Relaxed structures from a DFT study of the reaction O-H* + MgCp2 → O-Mg(C5H5)* + CpH (first ligand exchange) on Si(100)-(2×1), with one OH and one H on each dimer, and every OH on the same side of the row

They can include metastable forms, forms that only their symmetry keeps from distorting, and reference structures, such as a clean host or a free molecule. Many lattices were held, and may come from another functional. Learned potentials proposed many of the starting structures, and made any amorphous part.

A slab (10 C, 34 H, 1 Mg, 4 O and 56 Si atoms), relaxed in r2SCAN+rVV10 with the first 32 atoms held:
105
Lattice="10.8715 0 0 0 10.8715 0 0 0 27.5" pbc="T T F"
H 0.806 0.806 6.005
H 6.239 0.804 6
H 1.912 1.912 6.005
H 7.35 1.914 6
H 3.524 3.524 6.005
H 8.957 3.522 6
H 4.63 4.63 6.005
H 10.068 4.632 6
H 0.804 6.239 6
H 6.242 6.242 6.005
H 7.348 7.348 6.005
H 1.914 7.35 6
H 3.522 8.957 6
H 8.959 8.959 6.005
H 4.632 10.068 6
H 10.066 10.066 6.005
Si 0 0 6.928
Si 5.436 0 6.928
Si 2.718 2.718 6.928
Si 8.154 2.718 6.928
Si 0 5.436 6.928
Si 5.436 5.436 6.928
Si 2.718 8.154 6.928
Si 8.154 8.154 6.928
Si 4.077 1.359 8.287
Si 9.513 1.359 8.287
Si 1.359 4.077 8.287
Si 6.795 4.077 8.287
Si 4.077 6.795 8.287
Si 9.513 6.795 8.287
Si 1.359 9.513 8.287
Si 6.795 9.513 8.287
Si 8.126 0.022 9.639
Si 5.462 2.702 9.648
Si 10.851 2.74 9.638
Si 8.172 5.403 9.643
Si 2.694 5.457 9.638
Si 0.028 8.139 9.643
Si 5.416 8.18 9.635
Si 2.73 10.849 9.648
Si 1.338 1.353 10.928
Si 4.075 4.087 10.923
Si 6.79 6.794 10.909
Si 9.513 9.522 10.914
Si 6.798 1.359 11.082
Si 9.508 4.057 11.076
Si 1.373 6.799 11.073
Si 4.085 9.514 11.071
Si 2.746 2.683 12.222
Si 5.415 5.471 12.249
Si 8.187 8.119 12.21
Si 10.821 0.028 12.266
Si 0.009 5.424 12.44
Si 8.17 2.686 12.498
Si 2.743 8.156 12.475
Si 5.45 10.857 12.474
Si 4.021 1.406 13.745
Si 1.434 3.985 13.651
Si 6.723 4.154 13.665
Si 9.482 6.846 13.71
Si 6.925 9.432 13.667
Si 1.286 9.589 13.657
Si 4.15 6.755 13.809
Si 9.534 1.254 13.853
Si 2.169 0.501 14.896
Si 0.499 2.253 14.945
Si 4.944 3.251 14.893
Si 3.183 4.898 14.918
Si 7.687 5.893 14.904
Si 6.047 7.662 14.938
Si 10.428 8.638 14.901
Si 8.63 10.261 15.095
H 0.073 8.238 16.24
H 2.445 0.072 16.296
H 5.346 2.989 16.307
H 8.017 5.414 16.273
O 0.148 2.767 16.484
O 2.566 5.131 16.459
O 5.893 8.202 16.576
O 8.09 10.322 16.602
H 5.24 8.918 16.667
H 0.714 3.48 16.807
H 4.147 1.21 17.006
H 3.161 5.506 17.116
H 9.562 6.729 17.238
H 6.786 1.206 17.505
C 4.713 0.649 17.735
Mg 7.561 8.927 17.805
C 9.106 7.201 18.096
H 3.448 9.785 18.09
C 6.022 1.088 18.288
C 4.362 10.337 18.283
H 7.303 5.936 18.471
H 10.517 8.87 18.553
H 5.951 2.062 18.792
C 7.924 6.774 18.758
C 9.63 8.307 18.812
C 5.405 9.926 19.218
C 6.385 10.866 19.233
H 5.369 9.031 19.825
C 7.721 7.618 19.872
C 8.773 8.566 19.903
H 7.27 10.869 19.855
H 6.924 7.528 20.598
H 8.913 9.339 20.648

A slab (10 C, 34 H, 1 Mg, 4 O and 56 Si atoms), relaxed in r2SCAN+rVV10 with the first 32 atoms held:
105
Lattice="10.8715 0 0 0 10.8715 0 0 0 27.5" pbc="T T F"
H 0.806 0.806 6.005
H 6.239 0.804 6
H 1.912 1.912 6.005
H 7.35 1.914 6
H 3.524 3.524 6.005
H 8.957 3.522 6
H 4.63 4.63 6.005
H 10.068 4.632 6
H 0.804 6.239 6
H 6.242 6.242 6.005
H 7.348 7.348 6.005
H 1.914 7.35 6
H 3.522 8.957 6
H 8.959 8.959 6.005
H 4.632 10.068 6
H 10.066 10.066 6.005
Si 0 0 6.928
Si 5.436 0 6.928
Si 2.718 2.718 6.928
Si 8.154 2.718 6.928
Si 0 5.436 6.928
Si 5.436 5.436 6.928
Si 2.718 8.154 6.928
Si 8.154 8.154 6.928
Si 4.077 1.359 8.287
Si 9.513 1.359 8.287
Si 1.359 4.077 8.287
Si 6.795 4.077 8.287
Si 4.077 6.795 8.287
Si 9.513 6.795 8.287
Si 1.359 9.513 8.287
Si 6.795 9.513 8.287
Si 8.127 0.021 9.638
Si 5.459 2.704 9.648
Si 10.85 2.74 9.637
Si 8.171 5.404 9.643
Si 2.695 5.458 9.638
Si 0.031 8.136 9.643
Si 5.415 8.18 9.638
Si 2.732 10.848 9.648
Si 1.343 1.357 10.924
Si 4.075 4.09 10.924
Si 6.787 6.792 10.911
Si 9.515 9.519 10.912
Si 6.795 1.354 11.077
Si 9.508 4.058 11.076
Si 1.377 6.802 11.077
Si 4.082 9.513 11.077
Si 2.743 2.689 12.223
Si 8.186 8.119 12.21
Si 10.837 0.019 12.257
Si 5.413 5.47 12.254
Si 0.014 5.423 12.439
Si 8.157 2.689 12.488
Si 2.745 8.155 12.49
Si 5.442 10.865 12.479
Si 4.013 1.417 13.748
Si 1.434 3.988 13.66
Si 6.716 4.146 13.668
Si 9.475 6.833 13.705
Si 6.896 9.412 13.668
Si 1.295 9.6 13.677
Si 9.552 1.271 13.822
Si 4.158 6.754 13.821
Si 2.181 0.509 14.928
Si 4.938 3.253 14.909
Si 3.182 4.903 14.931
Si 7.693 5.875 14.903
Si 10.435 8.615 14.902
Si 0.503 2.251 14.956
Si 6.059 7.641 14.971
Si 8.667 10.243 14.977
H 2.481 0.101 16.329
H 5.328 2.989 16.321
H 8.04 5.397 16.266
H 0.031 8.267 16.269
O 0.078 2.747 16.476
O 2.556 5.143 16.46
H 4.569 0.919 16.592
O 5.975 8.128 16.593
O 8.173 10.296 16.593
H 5.316 8.835 16.84
H 7.542 0.144 16.878
H 0.648 3.419 16.87
H 3.158 5.441 17.149
H 9.527 6.782 17.197
C 5.072 0.458 17.428
H 6.767 1.854 17.821
H 3.721 9.63 17.919
C 6.248 0.927 18.044
Mg 7.45 8.852 18.005
C 9.089 7.201 18.091
C 4.651 10.163 18.089
H 7.38 5.819 18.506
H 10.447 8.912 18.565
C 7.975 6.674 18.799
C 9.595 8.301 18.833
C 6.564 0.041 19.106
C 5.58 9.896 19.133
H 7.363 0.172 19.825
H 5.476 9.135 19.896
C 7.798 7.448 19.966
C 8.795 8.452 19.986
H 7.033 7.298 20.717
H 8.924 9.204 20.753

A slab (10 C, 34 H, 1 Mg, 4 O and 56 Si atoms), relaxed in r2SCAN+rVV10 with the first 32 atoms held:
105
Lattice="10.8715 0 0 0 10.8715 0 0 0 27.5" pbc="T T F"
H 0.806 0.806 6.005
H 6.239 0.804 6
H 1.912 1.912 6.005
H 7.35 1.914 6
H 3.524 3.524 6.005
H 8.957 3.522 6
H 4.63 4.63 6.005
H 10.068 4.632 6
H 0.804 6.239 6
H 6.242 6.242 6.005
H 7.348 7.348 6.005
H 1.914 7.35 6
H 3.522 8.957 6
H 8.959 8.959 6.005
H 4.632 10.068 6
H 10.066 10.066 6.005
Si 0 0 6.928
Si 5.436 0 6.928
Si 2.718 2.718 6.928
Si 8.154 2.718 6.928
Si 0 5.436 6.928
Si 5.436 5.436 6.928
Si 2.718 8.154 6.928
Si 8.154 8.154 6.928
Si 4.077 1.359 8.287
Si 9.513 1.359 8.287
Si 1.359 4.077 8.287
Si 6.795 4.077 8.287
Si 4.077 6.795 8.287
Si 9.513 6.795 8.287
Si 1.359 9.513 8.287
Si 6.795 9.513 8.287
Si 8.127 0.021 9.638
Si 5.459 2.705 9.648
Si 10.85 2.74 9.637
Si 8.171 5.405 9.644
Si 2.695 5.458 9.638
Si 0.031 8.136 9.643
Si 5.415 8.18 9.638
Si 2.733 10.847 9.647
Si 1.345 1.358 10.922
Si 4.075 4.091 10.926
Si 6.785 6.791 10.913
Si 9.514 9.518 10.91
Si 6.793 1.354 11.077
Si 9.509 4.059 11.075
Si 1.378 6.802 11.076
Si 4.083 9.512 11.077
Si 2.744 2.689 12.223
Si 8.186 8.118 12.209
Si 10.836 0.02 12.251
Si 5.412 5.47 12.26
Si 0.016 5.424 12.438
Si 8.155 2.69 12.486
Si 2.746 8.153 12.491
Si 5.441 10.865 12.479
Si 4.011 1.415 13.749
Si 1.437 3.99 13.659
Si 6.715 4.144 13.672
Si 9.475 6.832 13.704
Si 6.898 9.413 13.666
Si 1.292 9.6 13.671
Si 9.554 1.275 13.813
Si 4.159 6.755 13.829
Si 2.172 0.511 14.921
Si 0.501 2.255 14.949
Si 4.939 3.245 14.915
Si 3.184 4.902 14.937
Si 7.694 5.874 14.904
Si 10.436 8.614 14.899
Si 6.065 7.645 14.975
Si 8.673 10.248 14.968
H 2.451 0.107 16.325
H 5.334 2.961 16.324
H 8.036 5.398 16.27
H 0.039 8.264 16.262
O 0.076 2.748 16.47
O 2.546 5.139 16.461
H 4.51 0.887 16.61
O 5.995 8.134 16.596
O 8.18 10.318 16.586
H 7.509 0.133 16.841
H 0.647 3.415 16.869
H 5.296 8.793 16.868
H 3.134 5.458 17.153
H 9.511 6.771 17.182
C 4.979 0.377 17.436
H 3.558 9.579 17.848
H 6.71 1.698 17.908
Mg 7.466 8.864 18.002
C 6.157 0.781 18.086
C 9.1 7.211 18.078
C 4.5 10.076 18.057
H 10.493 8.91 18.494
H 7.385 5.857 18.558
C 7.998 6.709 18.823
C 9.639 8.315 18.791
C 5.392 9.748 19.109
C 6.422 10.719 19.126
H 5.259 8.952 19.831
H 7.193 10.812 19.881
C 7.86 7.504 19.982
C 8.871 8.494 19.961
H 9.031 9.256 20.712
H 7.11 7.378 20.752

A slab (10 C, 34 H, 1 Mg, 4 O and 56 Si atoms), relaxed in r2SCAN+rVV10 with the first 32 atoms held:
105
Lattice="10.8715 0 0 0 10.8715 0 0 0 27.5" pbc="T T F"
H 0.806 0.806 6.005
H 6.239 0.804 6
H 1.912 1.912 6.005
H 7.35 1.914 6
H 3.524 3.524 6.005
H 8.957 3.522 6
H 4.63 4.63 6.005
H 10.068 4.632 6
H 0.804 6.239 6
H 6.242 6.242 6.005
H 7.348 7.348 6.005
H 1.914 7.35 6
H 3.522 8.957 6
H 8.959 8.959 6.005
H 4.632 10.068 6
H 10.066 10.066 6.005
Si 0 0 6.928
Si 5.436 0 6.928
Si 2.718 2.718 6.928
Si 8.154 2.718 6.928
Si 0 5.436 6.928
Si 5.436 5.436 6.928
Si 2.718 8.154 6.928
Si 8.154 8.154 6.928
Si 4.077 1.359 8.287
Si 9.513 1.359 8.287
Si 1.359 4.077 8.287
Si 6.795 4.077 8.287
Si 4.077 6.795 8.287
Si 9.513 6.795 8.287
Si 1.359 9.513 8.287
Si 6.795 9.513 8.287
Si 8.127 0.02 9.637
Si 5.456 2.701 9.645
Si 10.849 2.742 9.637
Si 8.172 5.409 9.645
Si 2.697 5.461 9.637
Si 0.029 8.134 9.641
Si 5.417 8.175 9.642
Si 2.736 10.848 9.648
Si 1.349 1.363 10.92
Si 4.076 4.09 10.921
Si 6.788 6.789 10.924
Si 9.512 9.514 10.909
Si 6.787 1.349 11.071
Si 9.512 4.067 11.076
Si 1.379 6.806 11.075
Si 4.083 9.508 11.079
Si 10.85 0.008 12.237
Si 2.735 2.706 12.224
Si 8.182 8.128 12.222
Si 5.423 5.448 12.262
Si 0.021 5.435 12.442
Si 8.146 2.694 12.468
Si 2.747 8.151 12.495
Si 5.438 10.862 12.482
Si 4.007 1.425 13.731
Si 1.435 4.006 13.679
Si 6.72 4.124 13.695
Si 9.484 6.845 13.707
Si 6.876 9.402 13.695
Si 1.299 9.605 13.683
Si 9.544 1.27 13.76
Si 4.161 6.731 13.809
Si 2.161 0.551 14.901
Si 0.467 2.252 14.913
Si 4.94 3.217 14.939
Si 7.718 5.862 14.905
Si 10.427 8.639 14.904
Si 8.652 10.28 14.947
Si 3.197 4.9 14.96
Si 6.059 7.59 14.967
H 2.422 0.255 16.331
H 5.321 2.855 16.338
H 8.064 5.439 16.29
H 0.035 8.293 16.269
O 10.855 2.663 16.447
O 2.593 5.193 16.483
O 8.061 10.493 16.532
H 4.761 0.271 16.568
O 5.915 7.985 16.593
H 0.562 3.268 16.928
H 5.056 8.465 16.856
H 2.968 9.159 16.994
H 8.675 0.088 17.117
H 3.161 5.645 17.117
H 9.419 7.084 17.226
C 4.699 10.504 17.44
C 3.783 9.446 17.65
Mg 7.113 8.967 17.981
C 8.999 7.553 18.103
H 10.196 9.43 18.305
C 5.55 10.574 18.567
C 9.41 8.784 18.678
H 6.253 0.503 18.778
H 7.509 6.041 18.795
C 4.051 8.879 18.921
C 8.013 6.986 18.951
H 3.51 8.06 19.378
C 5.123 9.57 19.491
C 8.667 8.981 19.866
C 7.815 7.864 20.037
H 5.52 9.422 20.485
H 8.756 9.824 20.54
H 7.122 7.71 20.851

A slab (10 C, 34 H, 1 Mg, 4 O and 56 Si atoms), relaxed in r2SCAN+rVV10 with the first 32 atoms held:
105
Lattice="10.8715 0 0 0 10.8715 0 0 0 27.5" pbc="T T F"
H 0.806 0.806 6.005
H 6.239 0.804 6
H 1.912 1.912 6.005
H 7.35 1.914 6
H 3.524 3.524 6.005
H 8.957 3.522 6
H 4.63 4.63 6.005
H 10.068 4.632 6
H 0.804 6.239 6
H 6.242 6.242 6.005
H 7.348 7.348 6.005
H 1.914 7.35 6
H 3.522 8.957 6
H 8.959 8.959 6.005
H 4.632 10.068 6
H 10.066 10.066 6.005
Si 0 0 6.928
Si 5.436 0 6.928
Si 2.718 2.718 6.928
Si 8.154 2.718 6.928
Si 0 5.436 6.928
Si 5.436 5.436 6.928
Si 2.718 8.154 6.928
Si 8.154 8.154 6.928
Si 4.077 1.359 8.287
Si 9.513 1.359 8.287
Si 1.359 4.077 8.287
Si 6.795 4.077 8.287
Si 4.077 6.795 8.287
Si 9.513 6.795 8.287
Si 1.359 9.513 8.287
Si 6.795 9.513 8.287
Si 8.132 0.022 9.64
Si 5.46 2.7 9.649
Si 10.849 2.735 9.639
Si 8.171 5.406 9.639
Si 2.697 5.458 9.637
Si 0.029 8.136 9.646
Si 5.41 8.183 9.636
Si 2.732 10.851 9.646
Si 1.345 1.353 10.929
Si 4.074 4.086 10.922
Si 6.787 6.796 10.902
Si 9.52 9.525 10.921
Si 6.798 1.35 11.079
Si 9.501 4.054 11.069
Si 1.378 6.8 11.075
Si 4.08 9.52 11.076
Si 2.735 2.695 12.225
Si 5.424 5.464 12.239
Si 8.173 8.132 12.204
Si 10.858 0.006 12.278
Si 0.008 5.415 12.425
Si 8.155 2.688 12.491
Si 2.744 8.161 12.485
Si 5.44 10.869 12.484
Si 4.016 1.434 13.744
Si 1.427 3.999 13.665
Si 6.71 4.144 13.674
Si 9.466 6.832 13.667
Si 6.89 9.416 13.687
Si 1.308 9.583 13.724
Si 9.566 1.274 13.817
Si 4.169 6.761 13.779
Si 4.892 3.295 14.895
Si 3.169 4.964 14.914
Si 7.712 5.871 14.886
Si 10.42 8.579 14.911
Si 2.217 0.505 14.95
Si 0.531 2.246 14.956
Si 6.046 7.634 14.966
Si 8.692 10.24 14.955
H 8.182 5.366 16.197
H 5.205 3.077 16.328
H 10.768 8.206 16.313
H 2.577 0.135 16.352
O 2.72 5.406 16.447
O 0.242 2.871 16.475
O 5.851 8.181 16.563
O 8.25 10.368 16.581
H 5.05 0.981 16.789
H 7.935 0.418 16.88
H 7.267 2.538 16.925
H 2.099 4.815 16.889
H 10.656 2.314 17.114
H 5.809 7.42 17.219
C 5.804 0.969 17.564
C 6.979 1.759 17.623
Mg 6.986 9.351 17.845
H 6.602 5.272 17.878
H 8.979 6.553 17.898
C 6.838 6.186 18.411
C 8.081 6.851 18.423
C 5.761 0.163 18.721
C 7.656 1.438 18.827
H 4.924 10.416 19.029
H 8.578 1.888 19.176
C 5.957 6.88 19.274
C 7.982 7.951 19.31
C 6.926 0.452 19.498
H 4.931 6.607 19.485
H 8.805 8.575 19.646
C 6.651 7.969 19.829
H 7.163 0.039 20.47
H 6.269 8.647 20.582

A slab (10 C, 34 H, 1 Mg, 4 O and 56 Si atoms), relaxed in r2SCAN+rVV10 with the first 32 atoms held:
105
Lattice="10.8715 0 0 0 10.8715 0 0 0 27.5" pbc="T T F"
H 0.806 0.806 6.005
H 6.239 0.804 6
H 1.912 1.912 6.005
H 7.35 1.914 6
H 3.524 3.524 6.005
H 8.957 3.522 6
H 4.63 4.63 6.005
H 10.068 4.632 6
H 0.804 6.239 6
H 6.242 6.242 6.005
H 7.348 7.348 6.005
H 1.914 7.35 6
H 3.522 8.957 6
H 8.959 8.959 6.005
H 4.632 10.068 6
H 10.066 10.066 6.005
Si 0 0 6.928
Si 5.436 0 6.928
Si 2.718 2.718 6.928
Si 8.154 2.718 6.928
Si 0 5.436 6.928
Si 5.436 5.436 6.928
Si 2.718 8.154 6.928
Si 8.154 8.154 6.928
Si 4.077 1.359 8.287
Si 9.513 1.359 8.287
Si 1.359 4.077 8.287
Si 6.795 4.077 8.287
Si 4.077 6.795 8.287
Si 9.513 6.795 8.287
Si 1.359 9.513 8.287
Si 6.795 9.513 8.287
Si 8.127 0.021 9.638
Si 5.459 2.704 9.648
Si 10.85 2.74 9.637
Si 8.171 5.404 9.644
Si 2.695 5.458 9.638
Si 0.031 8.136 9.642
Si 5.414 8.18 9.638
Si 2.733 10.847 9.648
Si 1.344 1.358 10.924
Si 4.074 4.09 10.925
Si 6.786 6.791 10.912
Si 9.515 9.518 10.91
Si 6.793 1.353 11.076
Si 9.509 4.058 11.076
Si 1.378 6.801 11.076
Si 4.082 9.512 11.077
Si 2.743 2.689 12.225
Si 8.187 8.118 12.208
Si 10.836 0.019 12.252
Si 5.412 5.469 12.256
Si 0.016 5.423 12.439
Si 8.156 2.688 12.485
Si 2.745 8.153 12.49
Si 5.441 10.865 12.478
Si 4.012 1.414 13.75
Si 1.436 3.989 13.663
Si 6.714 4.142 13.668
Si 9.477 6.832 13.703
Si 6.897 9.412 13.666
Si 1.292 9.599 13.672
Si 9.552 1.272 13.816
Si 4.158 6.753 13.823
Si 2.173 0.509 14.924
Si 4.941 3.246 14.914
Si 3.185 4.902 14.937
Si 7.694 5.872 14.899
Si 10.435 8.615 14.9
Si 0.499 2.253 14.952
Si 6.063 7.64 14.969
Si 8.667 10.246 14.972
H 2.455 0.105 16.328
H 5.338 2.966 16.323
H 8.035 5.397 16.265
H 0.042 8.264 16.262
O 0.072 2.742 16.474
O 2.557 5.146 16.464
H 4.525 0.897 16.612
O 5.991 8.12 16.591
O 8.169 10.31 16.589
H 7.501 0.127 16.851
H 0.645 3.407 16.876
H 5.3 8.79 16.863
H 3.154 5.454 17.153
H 9.527 6.769 17.174
C 4.992 0.385 17.438
H 3.587 9.57 17.827
H 6.708 1.719 17.933
Mg 7.461 8.846 17.998
C 4.523 10.074 18.043
C 6.162 0.796 18.1
C 9.109 7.202 18.07
H 7.411 5.828 18.546
H 10.481 8.919 18.49
C 8.012 6.687 18.812
C 9.635 8.312 18.785
C 5.413 9.745 19.099
C 6.43 10.728 19.133
H 5.281 8.943 19.815
H 7.199 10.82 19.889
C 7.862 7.48 19.971
C 8.863 8.48 19.954
H 7.113 7.344 20.74
H 9.011 9.244 20.706

A slab (10 C, 34 H, 1 Mg, 4 O and 56 Si atoms), relaxed in r2SCAN+rVV10 with the first 32 atoms held:
105
Lattice="10.8715 0 0 0 10.8715 0 0 0 27.5" pbc="T T F"
H 0.806 0.806 6.005
H 6.239 0.804 6
H 1.912 1.912 6.005
H 7.35 1.914 6
H 3.524 3.524 6.005
H 8.957 3.522 6
H 4.63 4.63 6.005
H 10.068 4.632 6
H 0.804 6.239 6
H 6.242 6.242 6.005
H 7.348 7.348 6.005
H 1.914 7.35 6
H 3.522 8.957 6
H 8.959 8.959 6.005
H 4.632 10.068 6
H 10.066 10.066 6.005
Si 0 0 6.928
Si 5.436 0 6.928
Si 2.718 2.718 6.928
Si 8.154 2.718 6.928
Si 0 5.436 6.928
Si 5.436 5.436 6.928
Si 2.718 8.154 6.928
Si 8.154 8.154 6.928
Si 4.077 1.359 8.287
Si 9.513 1.359 8.287
Si 1.359 4.077 8.287
Si 6.795 4.077 8.287
Si 4.077 6.795 8.287
Si 9.513 6.795 8.287
Si 1.359 9.513 8.287
Si 6.795 9.513 8.287
Si 8.129 0.018 9.635
Si 10.851 2.741 9.636
Si 8.169 5.413 9.644
Si 2.695 5.459 9.637
Si 0.034 8.13 9.644
Si 5.413 8.181 9.64
Si 2.738 10.846 9.646
Si 5.454 2.705 9.65
Si 1.353 1.359 10.915
Si 4.07 4.094 10.93
Si 6.785 6.798 10.919
Si 9.514 9.511 10.907
Si 6.791 1.346 11.069
Si 9.514 4.072 11.069
Si 1.385 6.801 11.082
Si 4.079 9.509 11.083
Si 2.731 2.699 12.229
Si 8.185 8.127 12.222
Si 10.861 10.87 12.231
Si 5.411 5.474 12.259
Si 0.02 5.43 12.447
Si 8.153 2.696 12.453
Si 2.749 8.151 12.507
Si 5.438 10.863 12.482
Si 9.568 1.279 13.739
Si 4.007 1.421 13.737
Si 1.431 3.996 13.687
Si 6.715 4.133 13.651
Si 9.481 6.843 13.71
Si 6.89 9.413 13.693
Si 1.288 9.589 13.695
Si 4.174 6.759 13.843
Si 2.184 0.509 14.925
Si 0.487 2.227 14.935
Si 4.941 3.244 14.903
Si 3.195 4.905 14.946
Si 7.715 5.842 14.884
Si 10.409 8.631 14.933
Si 8.67 10.308 14.929
Si 6.094 7.628 15.006
H 8.085 5.315 16.221
H 2.486 0.13 16.331
H 5.327 2.956 16.311
H 10.849 8.282 16.311
H 4.832 0.623 16.387
O 10.831 2.625 16.459
O 2.585 5.145 16.478
O 8.09 10.637 16.498
O 6.051 8.134 16.619
H 8.466 0.55 16.92
H 0.539 3.2 16.973
H 3.184 5.473 17.156
H 6.454 7.458 17.262
C 5.05 0.449 17.432
H 9.401 6.678 17.369
H 6.636 1.963 17.882
Mg 6.652 9.739 17.863
H 3.626 9.688 17.978
C 8.743 7.185 18.062
C 6.005 1.149 18.218
C 4.407 10.377 18.274
H 7.119 5.685 18.416
H 9.832 9.077 18.445
C 7.522 6.678 18.581
C 8.97 8.445 18.621
C 5.946 0.636 19.531
C 7 7.637 19.476
C 7.891 8.742 19.5
C 4.965 10.494 19.566
H 6.104 7.531 20.075
H 7.845 9.572 20.194
H 6.552 0.964 20.366
H 4.695 9.901 20.43

A slab (10 C, 34 H, 1 Mg, 4 O and 56 Si atoms), relaxed in r2SCAN+rVV10 with the first 32 atoms held:
105
Lattice="10.8715 0 0 0 10.8715 0 0 0 27.5" pbc="T T F"
H 0.806 0.806 6.006
H 6.239 0.804 6
H 1.912 1.912 6.006
H 7.35 1.914 6
H 3.524 3.524 6.006
H 8.957 3.522 6
H 4.63 4.63 6.006
H 10.068 4.632 6
H 0.804 6.239 6
H 6.242 6.242 6.006
H 7.348 7.348 6.006
H 1.914 7.35 6
H 3.522 8.957 6
H 8.959 8.959 6.006
H 4.632 10.068 6
H 10.066 10.066 6.006
Si 0 0 6.928
Si 5.436 0 6.928
Si 2.718 2.718 6.928
Si 8.154 2.718 6.928
Si 0 5.436 6.928
Si 5.436 5.436 6.928
Si 2.718 8.154 6.928
Si 8.154 8.154 6.928
Si 4.077 1.359 8.287
Si 9.513 1.359 8.287
Si 1.359 4.077 8.287
Si 6.795 4.077 8.287
Si 4.077 6.795 8.287
Si 9.513 6.795 8.287
Si 1.359 9.513 8.287
Si 6.795 9.513 8.287
Si 8.129 0.025 9.639
Si 5.458 2.695 9.643
Si 10.851 2.741 9.644
Si 8.181 5.412 9.642
Si 2.693 5.455 9.639
Si 0.019 8.131 9.644
Si 5.415 8.178 9.64
Si 2.737 10.856 9.645
Si 1.358 1.366 10.93
Si 4.068 4.071 10.917
Si 6.8 6.796 10.911
Si 9.506 9.515 10.915
Si 6.805 1.366 11.077
Si 9.519 4.076 11.084
Si 1.351 6.781 11.074
Si 4.079 9.518 11.071
Si 5.449 5.421 12.213
Si 8.161 8.146 12.236
Si 10.869 10.866 12.235
Si 2.721 2.717 12.261
Si 2.717 8.142 12.445
Si 5.449 0.004 12.465
Si 8.171 2.716 12.485
Si 0.006 5.421 12.498
Si 9.596 1.281 13.746
Si 4.034 1.429 13.724
Si 6.732 4.151 13.711
Si 4.147 6.712 13.671
Si 9.446 6.865 13.729
Si 6.871 9.447 13.711
Si 1.285 9.557 13.69
Si 1.438 3.999 13.777
Si 2.264 0.435 14.904
Si 4.951 3.232 14.937
Si 7.619 5.97 14.91
Si 5.901 7.661 14.905
Si 10.375 8.657 14.938
Si 0.567 2.14 14.965
Si 3.243 4.954 14.958
Si 8.649 10.36 14.959
H 5.357 2.874 16.328
H 7.916 5.649 16.33
H 10.761 8.29 16.335
H 2.628 10.86 16.274
O 5.321 8.004 16.429
O 2.798 5.431 16.485
O 8.102 10.718 16.481
O 0.182 2.421 16.591
H 10.16 2.851 16.75
H 7.836 3.307 16.887
H 3.345 6.126 16.871
H 8.557 0.534 16.991
H 5.868 8.572 16.983
H 3.526 1.901 17.321
H 9.559 5.252 17.613
C 8.527 3.275 17.722
C 9.406 4.308 18.118
C 3.05 1.933 18.292
Mg 0.825 2.481 18.519
H 2.306 10.712 18.568
H 8.03 1.326 18.702
C 8.643 2.22 18.659
C 2.41 0.848 18.949
H 3.411 4.035 18.938
C 3.001 3.058 19.154
C 10.071 3.898 19.294
C 9.594 2.59 19.627
H 10.71 4.519 19.912
C 1.978 1.305 20.22
C 2.343 2.665 20.345
H 9.82 2.046 20.536
H 1.461 0.713 20.963
H 2.144 3.299 21.199

A slab (5 C, 28 H, 1 Mg, 4 O and 56 Si atoms), relaxed in r2SCAN+rVV10 with the first 32 atoms held:
94
Lattice="10.8715 0 0 0 10.8715 0 0 0 27.5" pbc="T T F"
H 0.806 0.806 6.005
H 6.239 0.804 6
H 1.912 1.912 6.005
H 7.35 1.914 6
H 3.524 3.524 6.005
H 8.957 3.522 6
H 4.63 4.63 6.005
H 10.068 4.632 6
H 0.804 6.239 6
H 6.242 6.242 6.005
H 7.348 7.348 6.005
H 1.914 7.35 6
H 3.522 8.957 6
H 8.959 8.959 6.005
H 4.632 10.068 6
H 10.066 10.066 6.005
Si 0 0 6.928
Si 5.436 0 6.928
Si 2.718 2.718 6.928
Si 8.154 2.718 6.928
Si 0 5.436 6.928
Si 5.436 5.436 6.928
Si 2.718 8.154 6.928
Si 8.154 8.154 6.928
Si 4.077 1.359 8.287
Si 9.513 1.359 8.287
Si 1.359 4.077 8.287
Si 6.795 4.077 8.287
Si 4.077 6.795 8.287
Si 9.513 6.795 8.287
Si 1.359 9.513 8.287
Si 6.795 9.513 8.287
Si 8.133 0.022 9.646
Si 5.469 2.695 9.638
Si 10.846 2.742 9.641
Si 8.169 5.412 9.642
Si 2.694 5.461 9.64
Si 0.018 8.145 9.645
Si 5.412 8.177 9.642
Si 2.737 10.843 9.639
Si 1.347 1.345 10.909
Si 4.088 4.08 10.902
Si 6.789 6.795 10.923
Si 9.517 9.528 10.937
Si 6.803 1.361 11.083
Si 9.501 4.072 11.075
Si 1.358 6.805 11.069
Si 4.075 9.511 11.078
Si 2.755 2.68 12.184
Si 5.43 5.432 12.247
Si 8.171 8.136 12.234
Si 10.865 0.023 12.275
Si 10.87 5.438 12.445
Si 8.166 2.706 12.498
Si 2.712 8.158 12.481
Si 5.443 10.866 12.468
Si 1.423 3.955 13.603
Si 4.006 1.409 13.716
Si 6.726 4.145 13.722
Si 4.135 6.729 13.746
Si 9.455 6.852 13.731
Si 6.87 9.426 13.699
Si 1.296 9.595 13.732
Si 9.603 1.319 13.803
Si 3.18 4.87 14.842
Si 2.21 0.517 14.949
Si 4.927 3.21 14.919
Si 7.65 5.934 14.937
Si 10.372 8.663 14.929
Si 8.637 10.354 14.943
Si 0.544 2.289 15.028
Si 5.942 7.652 14.951
H 2.626 0.127 16.331
H 5.252 2.875 16.339
H 8.008 5.556 16.338
H 10.742 8.307 16.333
O 2.523 5.163 16.414
O 0.323 2.909 16.488
O 5.451 8.072 16.485
O 8.052 10.651 16.479
H 2.964 5.853 16.93
H 5.995 8.736 16.925
H 8.613 0.311 17.054
Mg 0.89 4.424 17.446
H 9.738 6.665 17.908
H 1.423 7.342 18.382
C 10.457 6.078 18.464
C 0.936 6.434 18.717
H 9.262 4.306 19.107
C 10.203 4.841 19.111
C 1.52 5.408 19.499
C 0.526 4.422 19.743
H 2.535 5.393 19.877
H 0.655 3.522 20.329
